Relaxed structures from a DFT study of O on N's site next to O on N's site in Si2N2O (Cmc21)

They can include metastable forms and reference structures, such as a clean host or a free molecule. Learned potentials proposed many of the starting structures, and made any amorphous part.

A periodic cell (N62O34Si64, charge -2), relaxed in HSE06:
160
Lattice="-4.4433 -8.2584 -9.7141 4.4433 8.2584 -9.7141 13.33 2.7528 0" pbc="T T T"
N 6.383 2.074 -17.759
N 2.022 -0.683 -17.735
N 11.434 1.974 -17.647
O 8.887 1.123 -17.235
O 13.346 3.854 -17.192
Si 11.739 3.586 -17.066
Si 1.581 0.806 -16.978
Si 7.306 0.825 -17.012
Si 10.451 0.79 -16.956
N 11.369 3.439 -15.358
N 2.529 -2.085 -15.293
N 1.972 0.654 -15.307
N 6.938 0.702 -15.346
N 10.83 0.667 -15.291
N 2.466 3.401 -15.326
N 6.375 3.448 -15.321
O 0.001 -1.155 -14.857
O 8.909 -1.113 -14.785
O 4.451 1.615 -14.791
O 8.873 4.351 -14.806
Si 1.567 -0.853 -14.557
Si 7.328 -0.8 -14.567
Si 2.874 1.907 -14.558
Si 6.027 1.934 -14.565
Si 11.762 1.94 -14.605
Si 7.307 4.689 -14.569
Si 10.454 4.681 -14.609
Si 10.474 -0.833 -14.545
N 2.496 -3.403 -12.857
N 1.847 -0.696 -12.872
N 10.859 -0.683 -12.883
N 6.929 -0.591 -12.927
N 2.503 2.05 -12.885
N 6.419 2.12 -12.903
N 11.408 2.08 -12.921
N 10.821 4.836 -12.927
N 6.923 4.856 -12.898
N 15.255 7.54 -12.894
O 0.002 -4.422 -12.376
O 8.913 1.189 -12.374
O 4.434 3.899 -12.368
O 13.319 3.961 -12.37
O 8.873 6.684 -12.419
Si 5.9 -1.91 -12.326
O 4.337 -1.337 -12.239
Si 10.479 0.837 -12.157
Si 11.749 3.596 -12.169
Si 10.447 6.347 -12.172
Si 7.299 6.368 -12.152
Si -1.58 -4.702 -12.132
Si 1.593 -4.671 -12.126
Si 2.838 -1.883 -12.092
Si 1.55 0.827 -12.131
Si 7.33 0.863 -12.147
Si 2.861 3.567 -12.138
Si 6.014 3.606 -12.139
O 5.909 -4.336 -11.565
N 6.418 -2.088 -10.594
N -1.966 -4.846 -10.467
N 1.946 -4.827 -10.454
N 1.947 0.679 -10.459
N 6.939 0.708 -10.48
N 10.857 0.664 -10.493
N 2.481 3.438 -10.463
N 11.368 3.427 -10.504
N 6.392 3.458 -10.467
N 7.002 6.202 -10.468
N 10.839 6.19 -10.502
N 11.364 8.938 -10.482
N 15.324 8.977 -10.452
N 2.462 -2.096 -10.429
O -0.02 -6.666 -9.951
Si 6.084 -3.697 -9.965
O -0.001 -1.126 -9.968
O 8.872 -1.116 -9.982
O 8.899 4.348 -9.961
O 13.333 7.152 -9.963
O 7.381 -4.834 -9.91
O 4.442 1.639 -9.949
Si 7.269 -0.859 -9.786
O 4.523 6.911 -9.848
Si -1.6 -6.354 -9.711
Si 1.558 -6.334 -9.718
O 4.444 -3.928 -9.73
Si 2.891 -3.595 -9.669
Si 1.57 -0.833 -9.693
Si 10.439 -0.836 -9.734
Si 2.866 1.929 -9.707
Si 6.021 1.939 -9.719
Si 11.753 1.92 -9.743
Si 7.334 4.686 -9.713
Si 10.473 4.68 -9.737
Si 6.056 7.403 -9.682
Si 11.75 7.435 -9.724
Si 14.909 7.457 -9.709
Si 16.32 10.113 -9.583
N 6.404 -3.437 -8.121
N 6.9 -0.684 -8.096
N 10.817 -0.706 -8.065
N 11.363 2.046 -8.091
N 10.872 4.821 -8.087
N 11.375 7.574 -8.056
N -1.961 -6.204 -8.037
N 2.431 -3.419 -8.014
N 1.944 -0.677 -8.026
N 2.507 2.066 -8.029
N 6.396 2.087 -8.045
N 6.96 4.834 -8.038
N 15.276 7.552 -8.028
O 13.327 3.882 -7.559
O -0.029 -4.385 -7.509
O 4.427 -1.614 -7.53
O 8.87 1.121 -7.548
O 4.465 3.898 -7.471
O 8.939 6.611 -7.46
Si 6.009 -1.974 -7.361
Si -1.604 -4.695 -7.286
Si 1.548 -4.678 -7.276
Si 2.865 -1.926 -7.276
Si 1.562 0.829 -7.281
Si 7.293 0.803 -7.322
Si 10.444 0.808 -7.319
Si 2.885 3.57 -7.268
Si 6.052 3.591 -7.264
Si 11.74 3.552 -7.305
Si 10.524 6.288 -7.255
Si 7.363 6.324 -7.248
N 6.376 -2.074 -5.656
N 10.837 0.622 -5.663
N 11.325 3.382 -5.699
N 2.51 -2.055 -5.595
N 1.951 0.685 -5.608
N 6.919 0.676 -5.641
N 2.497 3.426 -5.598
N 6.476 3.443 -5.599
N 10.977 6.154 -5.622
O 0.007 -1.17 -5.197
O 8.866 -1.154 -5.102
O 4.454 1.649 -5.042
Si 11.746 1.902 -4.955
Si 1.549 -0.827 -4.864
Si 7.289 -0.835 -4.89
Si 10.442 -0.848 -4.859
Si 6.048 1.94 -4.855
O 8.99 4.395 -4.898
Si 2.863 1.92 -4.832
Si 7.413 4.681 -4.794
Si 10.606 4.759 -4.575
N 11.467 1.944 -3.262
N 1.874 -0.669 -3.173
N 6.926 -0.668 -3.21
N 2.424 2.06 -3.171
N 6.444 2.089 -3.187
Si 11.576 3.633 -2.873
O 8.918 1.108 -2.64
O 13.195 3.93 -2.579
Si 1.442 0.839 -2.408
Si 7.34 0.828 -2.433
Si 10.508 0.824 -2.431
N 1.9 0.665 -0.744

A periodic cell (N62O34Si64, charge -2), relaxed in DD-r2SCAN (31.1% exact exchange):
160
Lattice="-4.4162 -8.2106 -9.6588 4.4162 8.2106 -9.6588 13.2486 2.7369 0" pbc="T T T"
N 6.341 2.06 -17.655
N 2.008 -0.683 -17.629
N 11.372 1.96 -17.544
O 8.836 1.119 -17.139
O 13.268 3.831 -17.094
Si 11.672 3.565 -16.964
Si 1.574 0.8 -16.878
Si 7.265 0.82 -16.914
Si 10.389 0.786 -16.858
N 6.904 0.699 -15.256
N 11.307 3.42 -15.265
N 2.521 -2.072 -15.201
N 1.958 0.65 -15.215
N 10.762 0.665 -15.201
N 2.457 3.381 -15.234
N 6.332 3.43 -15.229
O 0.003 -1.152 -14.774
O 8.859 -1.108 -14.702
O 4.427 1.602 -14.708
O 8.821 4.321 -14.723
Si 1.559 -0.85 -14.472
Si 7.288 -0.797 -14.484
Si 10.413 -0.829 -14.461
Si 2.86 1.894 -14.472
Si 5.992 1.922 -14.48
Si 11.694 1.927 -14.519
Si 7.265 4.66 -14.483
Si 10.39 4.651 -14.524
N 6.893 -0.59 -12.852
N 2.491 -3.385 -12.779
N 1.83 -0.695 -12.794
N 10.792 -0.682 -12.806
N 2.495 2.035 -12.807
N 6.377 2.105 -12.826
N 11.346 2.065 -12.843
N 6.887 4.825 -12.82
N 10.75 4.806 -12.849
N 15.16 7.494 -12.816
O 8.82 6.648 -12.35
O 0.005 -4.397 -12.307
Si 5.858 -1.889 -12.253
O 8.86 1.181 -12.305
O 4.409 3.877 -12.299
O 13.239 3.941 -12.301
O 4.309 -1.314 -12.164
Si -1.567 -4.676 -12.06
Si 1.587 -4.643 -12.055
Si 1.54 0.823 -12.059
Si 10.417 0.832 -12.085
Si 7.288 0.858 -12.076
Si 2.846 3.546 -12.067
Si 5.978 3.585 -12.068
Si 11.68 3.576 -12.097
Si 7.257 6.331 -12.08
Si 10.384 6.311 -12.101
Si 2.822 -1.87 -12.019
O 5.873 -4.334 -11.49
N 6.376 -2.082 -10.535
N -1.946 -4.817 -10.403
N 1.932 -4.798 -10.391
N 2.453 -2.082 -10.364
N 1.931 0.676 -10.395
N 6.901 0.701 -10.418
N 10.787 0.661 -10.43
N 2.473 3.419 -10.4
N 6.35 3.438 -10.404
N 11.306 3.408 -10.441
N 6.968 6.167 -10.405
N 10.769 6.155 -10.439
N 11.302 8.888 -10.419
N 15.229 8.928 -10.389
O -0.017 -6.63 -9.895
Si 6.048 -3.686 -9.908
O 0.001 -1.123 -9.911
O 8.819 -1.115 -9.928
O 4.416 1.625 -9.895
O 8.847 4.319 -9.906
O 13.255 7.11 -9.909
O 7.345 -4.806 -9.849
O 4.5 6.867 -9.791
Si -1.586 -6.32 -9.653
Si 1.551 -6.299 -9.661
O 4.418 -3.909 -9.67
Si 7.226 -0.859 -9.731
Si 10.376 -0.834 -9.677
Si 5.985 1.924 -9.662
Si 11.683 1.907 -9.685
Si 7.293 4.657 -9.656
Si 10.41 4.651 -9.68
Si 11.681 7.39 -9.667
Si 14.82 7.413 -9.652
Si 2.876 -3.575 -9.609
Si 1.56 -0.829 -9.635
Si 2.851 1.916 -9.649
Si 6.022 7.358 -9.624
Si 16.226 10.054 -9.527
N 6.364 -3.422 -8.07
N -1.942 -6.172 -7.987
N 2.42 -3.402 -7.963
N 1.929 -0.675 -7.976
N 6.863 -0.685 -8.049
N 10.746 -0.706 -8.015
N 11.299 2.031 -8.041
N 2.498 2.052 -7.98
N 6.352 2.071 -7.996
N 6.925 4.803 -7.989
N 10.802 4.79 -8.039
N 11.314 7.528 -8.007
N 15.18 7.506 -7.979
O -0.029 -4.359 -7.467
O 4.401 -1.607 -7.49
O 8.816 1.114 -7.507
O 13.247 3.86 -7.519
O 4.44 3.877 -7.43
O 8.888 6.574 -7.418
Si 5.973 -1.965 -7.319
Si 7.25 0.796 -7.28
Si 10.38 0.803 -7.276
Si 11.671 3.531 -7.262
Si -1.592 -4.668 -7.241
Si 1.538 -4.651 -7.232
Si 2.849 -1.915 -7.232
Si 1.552 0.824 -7.237
Si 2.87 3.55 -7.225
Si 6.016 3.569 -7.221
Si 7.322 6.287 -7.204
Si 10.462 6.251 -7.212
N 11.265 3.36 -5.664
N 6.332 -2.062 -5.62
N 2.504 -2.041 -5.558
N 10.767 0.618 -5.628
N 1.934 0.682 -5.572
N 6.882 0.671 -5.607
N 2.49 3.407 -5.562
N 6.433 3.424 -5.564
N 10.909 6.118 -5.587
O 0.011 -1.17 -5.173
O 8.813 -1.152 -5.074
O 4.429 1.636 -5.012
Si 7.246 -0.832 -4.861
Si 11.679 1.887 -4.927
O 8.938 4.363 -4.872
Si 1.54 -0.824 -4.834
Si 10.379 -0.845 -4.828
Si 2.848 1.907 -4.801
Si 6.012 1.927 -4.825
Si 7.371 4.651 -4.765
Si 10.54 4.731 -4.544
N 1.857 -0.668 -3.151
N 6.89 -0.666 -3.189
N 11.409 1.929 -3.243
N 6.404 2.075 -3.166
N 2.413 2.046 -3.149
Si 11.506 3.608 -2.851
O 8.868 1.104 -2.629
O 13.113 3.909 -2.557
Si 1.432 0.833 -2.389
Si 7.3 0.823 -2.418
Si 10.448 0.822 -2.416
N 1.887 0.661 -0.734

A periodic cell (N62O34Si64, charge -2), relaxed in r2SCAN:
160
Lattice="-4.4423 -8.2515 -9.7119 4.4423 8.2515 -9.7119 13.327 2.7505 0" pbc="T T T"
N 2.01 -0.689 -17.723
N 6.372 2.069 -17.748
N 11.448 1.97 -17.638
O 8.889 1.144 -17.243
O 13.347 3.87 -17.191
Si 11.743 3.584 -17.054
Si 1.582 0.805 -16.969
Si 7.311 0.827 -17.006
Si 10.45 0.794 -16.95
N 2.543 -2.081 -15.282
N 1.963 0.654 -15.295
N 6.954 0.706 -15.336
N 10.817 0.671 -15.282
N 2.479 3.4 -15.315
N 6.361 3.449 -15.31
N 11.381 3.439 -15.344
O 0.003 -1.175 -14.864
O 8.911 -1.133 -14.794
O 4.453 1.592 -14.798
O 8.873 4.324 -14.812
Si 7.333 -0.802 -14.564
Si 2.879 1.901 -14.55
Si 6.026 1.93 -14.559
Si 11.765 1.934 -14.596
Si 7.31 4.682 -14.562
Si 10.449 4.672 -14.601
Si 1.566 -0.856 -14.55
Si 10.473 -0.835 -14.54
N 1.831 -0.701 -12.861
N 10.847 -0.687 -12.874
N 6.942 -0.599 -12.92
N 2.517 2.043 -12.874
N 6.406 2.111 -12.893
N 11.42 2.073 -12.909
N 6.936 4.846 -12.887
N 10.806 4.827 -12.916
N 15.242 7.53 -12.884
N 2.513 -3.402 -12.846
O 0.005 -4.401 -12.384
O 8.912 1.204 -12.381
O 4.435 3.914 -12.376
O 13.317 3.978 -12.377
O 8.872 6.698 -12.424
Si 5.888 -1.901 -12.32
O 4.333 -1.298 -12.238
Si 10.476 0.837 -12.15
Si 11.751 3.595 -12.162
Si 10.443 6.344 -12.165
Si -1.575 -4.697 -12.126
Si 1.595 -4.664 -12.12
Si 2.841 -1.875 -12.084
Si 1.547 0.829 -12.125
Si 7.332 0.86 -12.142
Si 2.865 3.566 -12.132
Si 6.013 3.604 -12.133
Si 7.301 6.364 -12.145
O 5.901 -4.364 -11.553
N 6.405 -2.092 -10.587
N -1.95 -4.839 -10.458
N 6.948 0.705 -10.473
N 10.843 0.665 -10.484
N 2.496 3.439 -10.454
N 11.381 3.427 -10.494
N 6.381 3.456 -10.458
N 7.015 6.199 -10.459
N 10.826 6.188 -10.492
N 11.378 8.935 -10.473
N 1.935 -4.819 -10.445
N 2.476 -2.09 -10.418
N 1.935 0.682 -10.45
N 15.313 8.976 -10.444
O -0.017 -6.68 -9.958
Si 6.081 -3.706 -9.959
O 0.001 -1.147 -9.974
O 8.871 -1.139 -9.992
O 4.442 1.616 -9.958
O 8.899 4.323 -9.97
O 13.334 7.129 -9.973
O 7.4 -4.824 -9.906
O 4.526 6.888 -9.856
Si 7.269 -0.867 -9.783
Si -1.593 -6.353 -9.705
Si 1.558 -6.331 -9.712
O 4.442 -3.945 -9.721
Si 2.892 -3.594 -9.66
Si 1.568 -0.835 -9.686
Si 10.434 -0.84 -9.729
Si 2.87 1.924 -9.702
Si 6.018 1.931 -9.715
Si 11.754 1.914 -9.737
Si 7.338 4.678 -9.709
Si 10.469 4.673 -9.731
Si 6.055 7.393 -9.677
Si 11.753 7.426 -9.719
Si 14.907 7.45 -9.704
Si 16.323 10.105 -9.581
N 6.396 -3.441 -8.111
N 6.913 -0.691 -8.088
N 10.8 -0.712 -8.056
N 11.374 2.039 -8.082
N 10.857 4.811 -8.078
N -1.945 -6.205 -8.028
N 2.439 -3.418 -8.003
N 1.933 -0.68 -8.017
N 2.521 2.061 -8.021
N 6.382 2.079 -8.037
N 6.975 4.824 -8.029
N 15.263 7.542 -8.02
N 11.389 7.564 -8.048
O 8.868 1.138 -7.557
O 13.326 3.898 -7.571
O -0.03 -4.363 -7.517
O 4.428 -1.598 -7.542
O 4.466 3.914 -7.48
O 8.94 6.626 -7.468
Si 6.007 -1.974 -7.356
Si -1.601 -4.691 -7.28
Si 1.544 -4.672 -7.27
Si 2.868 -1.922 -7.27
Si 1.56 0.831 -7.276
Si 7.295 0.802 -7.318
Si 10.44 0.808 -7.315
Si 11.743 3.55 -7.301
Si 2.889 3.57 -7.264
Si 6.05 3.588 -7.26
Si 10.522 6.285 -7.251
Si 7.367 6.32 -7.243
N 10.823 0.623 -5.655
N 11.346 3.379 -5.691
N 6.362 -2.071 -5.647
N 2.529 -2.048 -5.585
N 1.937 0.688 -5.599
N 6.931 0.676 -5.634
N 2.512 3.427 -5.59
N 6.465 3.442 -5.592
N 10.964 6.152 -5.615
O 0.013 -1.197 -5.21
O 8.865 -1.175 -5.11
O 4.455 1.628 -5.049
Si 11.753 1.893 -4.953
Si 10.438 -0.851 -4.854
Si 1.549 -0.831 -4.86
Si 7.291 -0.839 -4.885
Si 6.046 1.934 -4.85
O 8.992 4.366 -4.907
Si 2.866 1.915 -4.827
Si 7.416 4.673 -4.79
Si 10.601 4.754 -4.566
N 11.486 1.936 -3.258
N 1.862 -0.673 -3.166
N 6.938 -0.672 -3.203
N 2.435 2.054 -3.164
N 6.435 2.085 -3.18
Si 11.574 3.628 -2.868
O 8.921 1.126 -2.654
O 13.192 3.946 -2.578
Si 1.44 0.839 -2.402
Si 7.346 0.829 -2.431
Si 10.509 0.828 -2.429
N 1.892 0.666 -0.736
